Relaxed structures from a DFT study of interstitial O in amorphous In-Ga oxide (In:Ga = 1:1)

They can include metastable forms and reference structures, such as a clean host or a free molecule. Learned potentials proposed many of the starting structures, and made any amorphous part.

A periodic cell (Ga36In36O109), relaxed in r2SCAN:
181
Lattice="13.2129 0 0 0 13.2129 0 0 0 13.2129" pbc="T T T"
O 11.879 11.646 0.005
O 2.77 7.883 0.113
O 1.962 11.008 0.148
O 5.773 0.185 0.222
O 12.859 3.42 0.243
Ga 13.158 5.208 0.231
In 8.084 8.389 0.193
O 8.914 12.079 0.265
In 4.676 2.099 0.52
Ga 12.635 0.051 0.593
O 2.774 0.937 0.643
O 6.308 3.617 0.596
O 9.971 7.574 0.815
O 11.144 1.168 0.875
Ga 2.849 6.284 0.995
In 13.165 10.22 0.992
In 10.008 5.506 1.224
O 6.665 7.22 1.192
In 3.153 9.607 1.214
O 1.199 5.696 1.537
Ga 2.375 12.508 1.531
O 3.514 3.491 1.681
Ga 6.71 0.22 1.793
O 8.253 1.351 1.759
O 4.45 6.008 1.941
O 8.72 9.608 1.902
O 0.498 12.194 1.899
Ga 8.929 11.417 1.957
O 0.181 1.415 2.059
In 11.884 2.846 2.075
O 3.789 11.486 2.158
O 8.329 5.074 2.349
In 2.029 2.305 2.42
In 7.366 3.24 2.412
Ga 10.162 8.565 2.402
O 1.323 9.297 2.377
O 11.515 4.88 2.508
O 11.669 9.581 2.506
O 5.568 1.445 2.601
Ga 5.527 7.436 2.629
O 4.45 8.87 2.646
O 7.374 12.102 2.851
O 10.239 12.223 3.005
Ga 4.181 4.36 3.215
O 2.457 0.394 3.333
Ga 1.054 5.297 3.342
O 0.633 3.535 3.587
O 9.887 7.222 3.587
In 9.311 0.786 3.661
O 5.954 4.215 3.699
In 0.318 0.201 3.76
O 10.851 2.168 3.754
In 4.734 10.634 3.76
O 2.815 5.438 3.926
In 8.107 6.144 4.12
O 0.079 6.556 4.198
In 0.66 8.599 4.179
In 11.24 10.74 4.231
In 4.344 0.923 4.277
O 8.315 2.663 4.284
O 3.476 2.832 4.31
O 6.296 7.138 4.268
In 11.333 5.989 4.52
O 6.498 9.824 4.456
O 9.345 10.378 4.887
O 12.774 11.92 4.915
In 7.495 11.553 5.06
O 5.284 12.446 5.106
Ga 10.204 3.188 5.186
O 9.541 4.985 5.174
O 2.436 7.673 5.183
O 12.016 8.915 5.187
O 13.162 1.411 5.42
O 8.57 0.018 5.49
Ga 0.328 3.193 5.522
In 6.762 3.404 5.469
O 11.933 4.176 5.611
Ga 6.496 8.464 5.701
O 3.993 10.261 5.654
Ga 2.756 5.931 5.782
O 1.202 9.928 5.862
O 8.302 7.834 6.018
O 5.176 2.1 6.105
O 1.874 4.069 6.146
Ga 3.61 3.227 6.194
O 4.394 4.987 6.294
Ga 2.783 9.085 6.252
Ga 0.71 11.582 6.341
O 2.472 12.434 6.255
O 7.221 5.282 6.357
Ga 9.059 9.482 6.434
O 2.334 0.68 6.465
O 10.354 1.915 6.59
Ga 4.331 11.823 6.701
O 11.168 6.693 6.786
O 7.47 10.306 6.897
O 7.572 2.26 7.032
Ga 11.896 8.413 6.956
O 5.444 7.755 7.105
Ga 8.94 0.724 7.221
In 9.062 6.252 7.206
In 12.202 1.068 7.316
Ga 5.718 5.91 7.257
O 10.532 9.608 7.536
O 2.298 6.157 7.574
Ga 6.005 1.239 7.673
O 13.182 3.02 7.668
O 13.121 12.39 7.73
In 11.792 4.648 7.765
O 4.528 0.127 7.886
O 9.777 4.5 8.032
O 2.898 8.734 8.022
O 3.305 2.79 8.111
O 4.889 10.782 8.118
O 10.301 12.817 8.091
O 7.3 13.093 8.099
Ga 2.907 0.944 8.245
O 13.178 8.578 8.228
In 1.712 4.231 8.435
Ga 1.473 7.516 8.456
In 8.08 3.465 8.637
Ga 4.623 9.034 8.662
Ga 10.374 11.086 8.734
O 0.112 5.598 8.834
In 6.859 11.084 8.837
O 6.216 5.074 8.885
O 8.295 6.968 9.048
O 9.014 1.644 9.125
O 6.175 2.204 9.347
O 8.807 10.525 9.521
O 1.917 0.402 9.629
O 12.208 1.058 9.582
O 6.255 9.085 9.635
In 0.121 12.477 9.873
Ga 10.443 0.895 9.977
In 4.889 3.718 10.029
O 3.157 4.94 10.036
O 11.619 10.986 10.116
In 7.496 0.639 10.309
O 1.342 7.552 10.301
Ga 7.437 5.876 10.354
In 8.392 8.645 10.382
In 12.962 9.155 10.445
O 1.102 10.733 10.355
O 8.527 4.258 10.526
O 3.801 9.111 10.474
O 11.77 4.361 10.621
Ga 12.856 5.952 10.597
O 11.723 7.407 10.645
O 6.443 12.158 10.705
O 1.403 2.878 10.902
O 9.531 12.953 11.075
In 3.103 7.167 11.321
Ga 10.165 4.003 11.379
In 2.83 10.782 11.413
O 10.572 2.159 11.479
In 12.684 2.457 11.519
O 6.251 4.692 11.469
Ga 5.533 9.072 11.474
O 3.712 12.661 11.481
In 2.382 1.045 11.643
Ga 2.451 4.203 11.632
O 8.074 6.919 11.737
O 5.174 7.253 11.726
O 3.904 2.694 11.778
O 0.943 5.458 11.887
O 9.9 9.127 11.907
O 7.73 1.786 12.039
O 7.223 9.581 12.019
In 10.255 11.172 11.99
O 0.286 0.534 12.145
Ga 5.344 12.117 12.177
Ga 7.54 3.575 12.312
Ga 11.207 7.818 12.459
O 12.7 8.914 12.629
O 4.695 10.395 12.62
O 3.469 5.349 12.715
O 9.244 4.103 13.013
O 11.591 6.003 12.987
In 9.389 0.917 13.053
In 5.634 5.795 13.196

A periodic cell (Ga36In36O109), relaxed in HSE06:
181
Lattice="13.2129 0 0 0 13.2129 0 0 0 13.2129" pbc="T T T"
O 11.865 11.65 0.024
O 5.769 0.202 0.219
Ga 13.178 5.207 0.229
O 2.761 7.883 0.166
In 8.085 8.383 0.177
O 1.968 10.985 0.18
O 12.842 3.432 0.276
O 8.92 12.064 0.272
In 4.667 2.098 0.517
Ga 12.628 0.052 0.604
O 6.305 3.592 0.6
O 2.776 0.931 0.653
O 9.946 7.561 0.814
O 11.137 1.175 0.877
Ga 2.861 6.255 0.99
In 13.141 10.233 1.009
In 10.02 5.495 1.202
O 6.671 7.202 1.154
In 3.098 9.589 1.294
O 1.22 5.675 1.537
Ga 2.376 12.505 1.537
O 3.508 3.48 1.689
Ga 6.694 0.209 1.796
O 8.241 1.327 1.775
O 4.465 5.995 1.916
O 8.693 9.592 1.894
O 0.501 12.205 1.897
Ga 8.893 11.401 1.961
O 0.171 1.417 2.084
In 11.878 2.839 2.09
O 3.753 11.459 2.198
O 8.343 5.033 2.318
In 2.02 2.298 2.406
In 7.353 3.219 2.412
Ga 10.134 8.557 2.399
O 1.274 9.3 2.411
O 11.472 4.853 2.525
O 11.623 9.594 2.491
O 5.558 1.436 2.598
Ga 5.539 7.422 2.584
O 4.493 8.875 2.64
O 7.316 12.058 2.837
O 10.188 12.217 3.015
Ga 4.185 4.34 3.219
O 2.459 0.41 3.335
Ga 1.081 5.298 3.345
O 0.654 3.54 3.582
O 9.889 7.211 3.587
In 9.309 0.792 3.66
O 5.955 4.192 3.702
In 0.34 0.202 3.768
O 10.838 2.162 3.757
In 4.774 10.637 3.761
O 2.84 5.444 3.922
In 8.142 6.093 4.07
O 0.077 6.549 4.176
O 6.357 7.108 4.196
In 0.656 8.586 4.213
In 11.234 10.741 4.213
In 4.35 0.931 4.269
O 8.309 2.668 4.28
O 3.484 2.827 4.321
In 11.338 5.972 4.493
O 6.489 9.82 4.546
O 9.351 10.354 4.859
O 12.798 11.893 4.87
In 7.522 11.552 5.07
O 5.278 12.458 5.087
Ga 10.206 3.179 5.188
O 9.546 4.979 5.17
O 2.444 7.674 5.176
O 12.02 8.927 5.188
O 13.157 1.417 5.41
O 8.569 0.031 5.479
Ga 0.332 3.196 5.508
In 6.774 3.402 5.473
O 11.933 4.175 5.59
Ga 6.499 8.361 5.644
O 3.945 10.3 5.615
Ga 2.76 5.935 5.783
O 1.186 9.892 5.908
O 8.298 7.859 6.05
O 5.19 2.116 6.107
O 1.871 4.09 6.119
Ga 3.611 3.232 6.192
Ga 2.799 9.088 6.238
O 4.381 4.995 6.323
Ga 0.705 11.565 6.318
O 2.453 12.428 6.267
O 7.225 5.271 6.366
Ga 9.061 9.506 6.434
O 2.304 0.638 6.473
O 10.357 1.908 6.597
Ga 4.329 11.836 6.675
O 11.171 6.697 6.77
O 7.596 10.473 6.94
O 7.58 2.271 7.038
Ga 11.897 8.418 6.956
O 5.46 7.729 7.062
Ga 8.936 0.712 7.224
In 9.066 6.264 7.196
In 12.215 1.092 7.312
Ga 5.726 5.899 7.271
O 10.538 9.611 7.53
O 13.179 3.037 7.639
O 2.235 6.172 7.554
Ga 5.997 1.257 7.681
In 11.805 4.675 7.717
O 13.101 12.393 7.687
O 4.517 0.141 7.86
O 9.8 4.522 8.023
O 2.932 8.724 8.004
O 3.255 2.772 8.059
O 4.929 10.797 8.071
O 10.273 12.804 8.12
O 7.295 13.133 8.12
Ga 2.892 0.939 8.233
O 13.168 8.562 8.245
In 1.711 4.247 8.397
Ga 1.489 7.549 8.464
In 8.127 3.459 8.617
Ga 4.611 9.096 8.689
Ga 10.36 11.068 8.743
In 6.88 11.113 8.841
O 6.223 5.091 8.905
O 0.091 5.556 8.86
O 8.323 6.977 9.041
O 9.029 1.647 9.139
O 6.17 2.221 9.348
O 1.91 0.402 9.627
O 12.214 1.026 9.561
O 6.241 9.114 9.635
O 8.808 10.511 9.552
In 0.13 12.455 9.808
Ga 10.453 0.851 9.962
O 3.157 4.869 9.991
In 4.916 3.728 10.06
O 11.627 10.974 10.106
In 7.503 0.67 10.305
Ga 7.468 5.867 10.327
O 1.37 7.572 10.301
In 8.385 8.644 10.385
O 1.099 10.742 10.383
O 8.529 4.248 10.499
O 3.786 9.164 10.483
In 12.967 9.157 10.456
Ga 12.834 5.923 10.61
O 11.771 4.347 10.704
O 11.752 7.407 10.674
O 6.44 12.201 10.691
O 1.389 2.857 10.984
O 9.543 12.937 11.087
Ga 10.145 3.948 11.361
In 3.084 7.242 11.369
O 10.584 2.124 11.471
O 6.274 4.696 11.484
Ga 5.532 9.108 11.476
In 2.821 10.808 11.454
O 3.691 12.681 11.492
In 12.674 2.449 11.578
Ga 2.455 4.209 11.605
In 2.363 1.05 11.651
O 8.045 6.93 11.709
O 5.136 7.299 11.74
O 3.913 2.699 11.785
O 0.947 5.459 11.88
O 9.907 9.123 11.914
O 7.763 1.79 12.039
O 7.231 9.574 12.015
In 10.264 11.162 11.996
O 0.284 0.55 12.186
Ga 5.339 12.151 12.158
Ga 7.537 3.568 12.339
Ga 11.223 7.832 12.476
O 12.699 8.945 12.637
O 4.711 10.437 12.598
O 3.469 5.372 12.679
O 9.243 4.117 12.989
O 11.63 6.049 13.047
In 9.394 0.883 13.055
In 5.629 5.817 13.158

A periodic cell (Ga36In36O109, charge -1, net moment 1 μB), relaxed in r2SCAN:
181
Lattice="13.2129 0 0 0 13.2129 0 0 0 13.2129" pbc="T T T"
O 2.763 7.854 0.097
O 1.953 10.989 0.124
O 5.764 0.173 0.208
O 12.846 3.41 0.238
Ga 13.152 5.198 0.233
In 8.083 8.379 0.191
O 8.922 12.084 0.273
In 4.663 2.099 0.501
Ga 12.654 0.049 0.584
O 2.777 0.925 0.628
O 6.309 3.609 0.576
O 9.97 7.569 0.823
O 11.162 1.158 0.878
Ga 2.843 6.274 1.018
In 13.164 10.213 0.984
In 9.995 5.495 1.221
O 6.679 7.199 1.188
In 3.141 9.585 1.19
O 1.187 5.679 1.545
Ga 2.386 12.503 1.503
O 8.273 1.352 1.742
O 3.529 3.473 1.693
Ga 6.731 0.22 1.76
O 4.464 6.005 1.942
O 8.729 9.609 1.899
O 0.514 12.188 1.892
Ga 8.945 11.416 1.963
O 0.209 1.408 2.075
In 11.903 2.828 2.091
O 3.783 11.465 2.123
In 7.365 3.233 2.396
O 8.323 5.069 2.352
Ga 10.164 8.561 2.415
O 1.315 9.271 2.352
In 2.054 2.302 2.474
O 11.484 4.844 2.512
O 11.673 9.581 2.519
O 5.602 1.45 2.583
Ga 5.535 7.428 2.618
O 4.464 8.867 2.607
O 7.389 12.116 2.843
O 10.254 12.222 3.009
Ga 4.184 4.365 3.233
O 2.487 0.377 3.369
Ga 1.062 5.283 3.36
O 0.635 3.522 3.616
O 9.877 7.211 3.588
In 9.314 0.78 3.662
O 5.969 4.211 3.684
In 4.755 10.629 3.72
In 0.34 0.185 3.769
O 10.897 2.116 3.786
O 2.823 5.469 3.895
In 8.091 6.132 4.13
O 0.043 6.55 4.154
In 0.626 8.582 4.153
In 4.4 0.959 4.272
O 8.331 2.654 4.27
O 3.47 2.85 4.307
O 6.29 7.15 4.266
In 11.262 10.751 4.252
O 6.532 9.825 4.415
In 11.321 5.958 4.509
O 9.358 10.395 4.891
O 12.787 11.94 4.955
In 7.489 11.555 5.057
O 5.239 12.412 5.065
Ga 10.223 3.171 5.191
O 9.539 4.965 5.168
O 2.373 7.655 5.198
O 11.986 8.902 5.186
O 8.559 0.018 5.492
O 0.122 1.381 5.49
In 6.765 3.403 5.46
Ga 0.372 3.205 5.593
O 11.932 4.152 5.606
O 4.061 10.157 5.609
Ga 6.481 8.489 5.695
Ga 2.764 5.94 5.797
O 1.183 9.93 5.766
O 8.295 7.834 6.011
O 5.191 2.103 6.077
O 1.832 4.249 6.139
Ga 3.556 3.195 6.244
O 4.412 4.996 6.203
Ga 2.748 9.099 6.216
O 7.219 5.295 6.326
Ga 9.059 9.476 6.421
Ga 0.743 11.561 6.402
O 10.37 1.884 6.587
Ga 4.284 11.739 6.671
O 2.34 1.792 6.817
O 11.157 6.684 6.794
O 2.443 12.24 6.767
O 7.461 10.292 6.88
O 7.577 2.261 7.024
Ga 11.888 8.404 6.955
O 5.442 7.759 7.103
Ga 8.924 0.727 7.228
Ga 5.691 5.901 7.217
In 9.044 6.247 7.205
In 12.221 1.084 7.335
O 10.522 9.601 7.54
O 2.433 6.223 7.647
Ga 5.97 1.25 7.671
O 13.158 3.058 7.674
O 13.028 12.361 7.747
O 4.523 0.118 7.809
In 11.783 4.667 7.771
Ga 2.717 0.444 8.011
O 9.763 4.491 8.021
O 2.868 8.827 8.002
O 4.912 10.759 8.102
O 10.263 12.817 8.129
O 7.286 13.099 8.098
O 3.517 3.138 8.241
O 13.179 8.587 8.214
In 1.75 4.284 8.435
Ga 1.503 7.557 8.459
In 8.056 3.467 8.638
Ga 4.622 9.016 8.636
Ga 10.363 11.08 8.734
O 0.131 5.621 8.809
In 6.854 11.085 8.825
O 6.22 5.084 8.853
O 9.008 1.655 9.127
O 8.298 6.966 9.05
O 6.195 2.208 9.344
O 8.794 10.517 9.518
O 1.87 0.351 9.591
O 12.199 1.068 9.59
O 6.253 9.072 9.635
In 4.835 3.729 9.939
In 0.08 12.458 9.895
Ga 10.43 0.89 9.967
O 3.155 5.07 10.144
O 11.596 10.97 10.129
In 7.48 0.647 10.298
Ga 7.418 5.875 10.348
O 1.32 7.561 10.306
In 8.378 8.641 10.382
In 12.947 9.139 10.447
O 1.079 10.715 10.358
O 8.529 4.263 10.523
O 3.795 9.066 10.455
O 11.777 4.374 10.605
Ga 12.888 5.964 10.581
O 11.713 7.393 10.645
O 6.444 12.154 10.7
O 1.41 2.887 10.891
O 9.535 12.954 11.086
In 3.105 7.101 11.299
Ga 10.172 4.014 11.372
O 6.234 4.682 11.438
In 2.821 10.747 11.388
O 10.574 2.167 11.475
In 12.689 2.46 11.503
Ga 5.524 9.047 11.464
O 3.699 12.635 11.452
In 2.398 1.042 11.571
Ga 2.464 4.19 11.661
O 8.075 6.913 11.73
O 5.174 7.236 11.741
O 3.9 2.685 11.757
O 0.941 5.454 11.897
O 9.89 9.12 11.91
O 7.733 1.78 12.035
O 7.21 9.572 12.025
In 10.248 11.167 11.997
O 0.295 0.532 12.129
Ga 5.331 12.105 12.16
Ga 7.531 3.573 12.278
Ga 11.195 7.802 12.46
O 12.681 8.904 12.633
O 4.681 10.381 12.593
O 3.47 5.306 12.777
In 9.407 0.925 13.042
O 9.236 4.102 13.002
O 11.58 5.991 12.995
In 5.625 5.767 13.195
O 11.886 11.645 13.211

A periodic cell (Ga36In36O109, charge -1, net moment 1 μB), relaxed in HSE06:
181
Lattice="13.2129 0 0 0 13.2129 0 0 0 13.2129" pbc="T T T"
O 11.877 11.65 0.016
O 2.77 7.855 0.125
O 5.753 0.186 0.201
Ga 13.17 5.199 0.236
In 8.08 8.361 0.175
O 1.958 10.963 0.152
O 12.838 3.421 0.27
O 8.925 12.063 0.282
In 4.65 2.099 0.489
Ga 12.648 0.052 0.597
O 2.78 0.92 0.638
O 6.3 3.587 0.571
O 9.944 7.551 0.829
O 11.155 1.164 0.889
Ga 2.851 6.26 1.013
In 13.143 10.225 1.001
O 6.684 7.159 1.143
In 10.007 5.478 1.203
In 3.099 9.565 1.255
O 1.203 5.672 1.55
Ga 2.386 12.496 1.5
O 3.528 3.458 1.703
Ga 6.707 0.203 1.761
O 8.256 1.317 1.757
O 4.467 5.997 1.929
O 8.69 9.583 1.894
O 0.519 12.2 1.89
Ga 8.892 11.391 1.969
O 0.203 1.408 2.103
In 11.905 2.824 2.106
O 3.755 11.445 2.148
O 8.339 5.015 2.323
In 7.344 3.204 2.39
Ga 10.129 8.551 2.418
O 1.275 9.274 2.385
In 2.053 2.293 2.466
O 11.455 4.824 2.526
O 11.622 9.593 2.499
O 5.595 1.445 2.579
Ga 5.551 7.413 2.565
O 4.535 8.888 2.579
O 7.303 12.05 2.822
O 10.187 12.213 3.017
Ga 4.188 4.351 3.237
O 2.495 0.395 3.376
Ga 1.08 5.284 3.363
O 0.656 3.527 3.612
O 9.871 7.194 3.592
In 9.316 0.792 3.657
O 5.971 4.191 3.688
In 4.811 10.648 3.702
In 0.37 0.189 3.783
O 10.885 2.119 3.787
O 2.838 5.466 3.896
In 8.123 6.061 4.082
O 0.047 6.544 4.149
O 6.358 7.122 4.187
In 0.624 8.574 4.187
In 11.257 10.755 4.227
In 4.41 0.973 4.267
O 8.321 2.654 4.259
O 3.485 2.849 4.322
In 11.326 5.947 4.488
O 6.51 9.829 4.536
O 9.363 10.361 4.846
O 12.824 11.902 4.905
In 7.522 11.56 5.077
O 5.25 12.44 5.051
Ga 10.236 3.163 5.197
O 9.551 4.952 5.166
O 2.398 7.665 5.175
O 11.983 8.906 5.177
O 8.572 0.034 5.479
O 0.112 1.385 5.484
In 6.784 3.396 5.462
O 3.954 10.248 5.526
Ga 0.379 3.204 5.578
O 11.94 4.155 5.59
Ga 6.495 8.369 5.633
Ga 2.761 5.949 5.792
O 1.14 9.882 5.85
O 5.206 2.125 6.092
O 1.84 4.244 6.125
O 8.293 7.867 6.054
Ga 3.572 3.211 6.247
O 4.4 5.015 6.226
Ga 2.76 9.11 6.196
O 7.226 5.294 6.314
Ga 9.073 9.507 6.416
Ga 0.744 11.556 6.389
O 10.378 1.882 6.599
Ga 4.281 11.762 6.633
O 11.159 6.692 6.781
O 2.432 12.251 6.776
O 2.368 1.802 6.852
O 7.629 10.492 6.938
O 7.593 2.273 7.028
Ga 11.894 8.415 6.95
O 5.458 7.74 7.059
Ga 8.927 0.717 7.233
Ga 5.706 5.893 7.223
In 9.049 6.262 7.2
In 12.239 1.115 7.338
O 10.537 9.611 7.531
O 2.35 6.242 7.616
Ga 5.97 1.265 7.681
O 13.156 3.076 7.652
In 11.792 4.691 7.726
O 13.014 12.377 7.708
O 4.526 0.122 7.799
Ga 2.727 0.431 8.03
O 9.781 4.516 8.017
O 2.91 8.819 7.976
O 4.974 10.756 8.014
O 7.288 13.142 8.121
O 3.493 3.155 8.239
O 13.164 8.573 8.235
O 10.236 12.803 8.163
In 1.744 4.315 8.409
Ga 1.517 7.605 8.467
In 8.098 3.458 8.626
Ga 4.626 9.068 8.646
Ga 10.345 11.061 8.749
O 0.102 5.579 8.845
In 6.88 11.115 8.83
O 6.223 5.089 8.855
O 8.307 6.968 9.043
O 9.024 1.658 9.146
O 6.194 2.228 9.342
O 1.86 0.342 9.595
O 12.203 1.037 9.581
O 6.245 9.101 9.628
O 8.798 10.502 9.563
In 0.081 12.431 9.835
In 4.833 3.737 9.93
Ga 10.438 0.847 9.961
O 3.156 5.07 10.134
O 11.603 10.959 10.123
In 7.484 0.677 10.297
Ga 7.438 5.86 10.328
O 1.348 7.586 10.304
In 8.369 8.635 10.387
O 1.075 10.719 10.384
O 8.528 4.249 10.503
O 3.788 9.103 10.45
In 12.953 9.136 10.466
Ga 12.859 5.933 10.603
O 11.774 4.356 10.691
O 11.737 7.392 10.68
O 6.434 12.196 10.683
O 1.396 2.873 10.951
O 9.547 12.937 11.105
In 3.097 7.125 11.312
Ga 10.15 3.958 11.364
O 6.247 4.68 11.438
In 2.812 10.754 11.422
O 10.586 2.132 11.478
Ga 5.515 9.067 11.46
O 3.671 12.645 11.46
In 2.375 1.044 11.58
In 12.682 2.453 11.555
Ga 2.466 4.194 11.644
O 8.059 6.917 11.702
O 5.144 7.259 11.739
O 3.897 2.687 11.751
O 0.944 5.459 11.897
O 9.893 9.115 11.925
O 7.762 1.779 12.039
O 7.207 9.55 12.022
In 10.256 11.153 12.008
Ga 5.319 12.132 12.138
O 0.294 0.553 12.172
Ga 7.525 3.565 12.291
Ga 11.206 7.814 12.484
O 12.677 8.931 12.645
O 4.692 10.413 12.566
O 3.47 5.31 12.764
In 9.411 0.888 13.05
O 9.229 4.112 12.983
O 11.615 6.032 13.055
In 5.612 5.769 13.156

A periodic cell (Ga36In36O109, charge -2), relaxed in r2SCAN:
181
Lattice="13.2129 0 0 0 13.2129 0 0 0 13.2129" pbc="T T T"
O 2.75 7.881 0.104
O 1.95 10.998 0.113
O 5.744 0.204 0.221
O 12.833 3.443 0.215
Ga 13.15 5.228 0.235
In 8.075 8.393 0.189
O 8.948 12.078 0.259
Ga 12.678 0.095 0.546
In 4.63 2.116 0.516
O 2.772 0.95 0.602
O 6.295 3.623 0.57
O 9.964 7.595 0.811
O 11.162 1.175 0.86
Ga 2.837 6.295 1.02
In 13.157 10.252 0.972
In 9.997 5.518 1.211
O 6.686 7.21 1.202
In 3.12 9.607 1.206
O 1.179 5.706 1.549
Ga 2.384 12.549 1.507
O 3.504 3.544 1.641
O 8.223 1.347 1.749
Ga 6.633 0.253 1.833
O 4.46 6.044 1.94
O 8.702 9.623 1.903
O 0.503 12.222 1.857
O 0.22 1.447 2.042
Ga 8.91 11.434 1.956
In 11.906 2.851 2.069
O 3.755 11.476 2.135
O 8.338 5.063 2.338
In 7.338 3.241 2.395
Ga 10.145 8.581 2.409
O 1.292 9.292 2.354
In 2.081 2.337 2.479
O 11.501 4.875 2.491
O 11.642 9.618 2.487
O 5.511 1.464 2.647
Ga 5.533 7.462 2.623
O 4.46 8.898 2.614
O 7.352 12.117 2.837
O 10.224 12.242 3.004
Ga 4.199 4.398 3.211
O 2.438 0.384 3.332
Ga 1.061 5.292 3.364
O 0.634 3.531 3.615
O 9.86 7.22 3.572
In 0.314 0.218 3.746
In 9.285 0.803 3.65
O 10.85 2.161 3.733
O 6.001 4.304 3.671
In 4.736 10.661 3.745
O 2.817 5.497 3.891
In 8.066 6.125 4.11
O 3.517 2.941 4.235
O 0.04 6.562 4.154
In 0.641 8.585 4.163
In 11.258 10.771 4.234
O 8.315 2.677 4.263
O 6.288 7.182 4.271
O 6.528 9.845 4.409
In 4.195 0.968 4.486
In 11.315 5.978 4.5
O 9.357 10.427 4.894
O 12.849 11.895 4.891
In 7.467 11.576 5.057
O 5.197 12.412 5.097
Ga 10.213 3.192 5.166
O 9.535 4.985 5.156
O 2.375 7.639 5.216
O 11.979 8.914 5.163
O 13.15 1.386 5.433
In 6.758 3.428 5.45
O 8.534 0.039 5.477
Ga 0.367 3.166 5.58
O 11.935 4.162 5.594
O 4.088 10.13 5.642
Ga 6.482 8.52 5.702
Ga 2.757 5.909 5.801
O 1.192 9.9 5.779
O 8.298 7.855 6.012
O 5.239 2.171 6.104
O 2.651 1.484 6.204
O 1.832 4.191 6.157
O 4.4 4.99 6.237
Ga 2.762 9.081 6.233
Ga 3.521 3.15 6.279
O 7.224 5.316 6.321
Ga 9.059 9.496 6.416
Ga 0.767 11.551 6.383
O 10.338 1.913 6.563
Ga 4.271 11.729 6.726
O 11.166 6.696 6.774
Ga 11.892 8.418 6.935
O 7.452 10.301 6.878
O 2.438 12.136 6.898
O 7.603 2.28 7.021
O 5.456 7.771 7.115
Ga 8.911 0.75 7.214
Ga 5.69 5.91 7.211
In 9.053 6.264 7.196
In 12.156 1.057 7.3
O 10.527 9.61 7.528
O 13.177 3.01 7.646
O 2.389 6.194 7.639
Ga 5.979 1.27 7.666
In 11.803 4.65 7.739
O 12.965 12.326 7.684
O 4.55 0.126 7.819
Ga 2.744 0.62 7.823
O 9.782 4.514 8.021
O 2.888 8.791 8.017
O 4.928 10.752 8.139
O 10.259 12.83 8.075
O 7.302 13.114 8.102
O 13.18 8.585 8.201
O 3.469 3.051 8.284
In 1.753 4.257 8.48
Ga 1.499 7.545 8.457
In 8.071 3.483 8.629
Ga 4.639 9.008 8.646
Ga 10.378 11.104 8.709
O 6.225 5.103 8.848
O 0.121 5.597 8.818
In 6.864 11.104 8.833
O 8.31 6.978 9.048
O 9.028 1.674 9.129
O 6.216 2.23 9.34
O 1.873 0.483 9.43
O 8.808 10.534 9.501
O 12.195 1.068 9.56
O 6.268 9.076 9.65
In 0.144 12.491 9.784
In 4.808 3.738 9.88
Ga 10.441 0.917 9.987
O 3.167 5.13 10.146
O 11.614 10.994 10.097
In 7.49 0.671 10.287
Ga 7.416 5.888 10.342
O 1.313 7.582 10.303
O 1.096 10.751 10.327
In 8.386 8.658 10.376
In 12.951 9.173 10.426
O 8.527 4.278 10.516
O 3.801 9.082 10.463
O 11.769 4.394 10.619
Ga 12.882 5.982 10.581
O 11.717 7.418 10.635
O 6.448 12.184 10.705
O 1.402 2.966 10.815
O 9.533 12.968 11.075
In 3.108 7.131 11.302
Ga 10.163 4.021 11.373
O 6.229 4.704 11.433
In 2.823 10.766 11.386
O 3.681 12.668 11.409
In 2.406 1.092 11.46
O 10.585 2.181 11.478
In 12.701 2.501 11.481
Ga 5.532 9.082 11.474
O 3.878 2.72 11.741
Ga 2.475 4.229 11.65
O 8.075 6.932 11.724
O 5.176 7.278 11.772
O 0.94 5.483 11.9
O 9.899 9.144 11.893
O 7.742 1.798 12.031
O 7.221 9.6 12.028
In 10.274 11.188 11.973
O 0.329 0.596 12.094
Ga 5.314 12.16 12.149
Ga 7.517 3.589 12.274
Ga 11.199 7.832 12.448
O 12.68 8.942 12.615
O 4.686 10.431 12.58
O 3.47 5.348 12.771
O 9.227 4.122 12.996
O 11.583 6.028 12.992
In 9.387 0.923 13.059
In 5.623 5.785 13.195
O 11.915 11.69 13.163
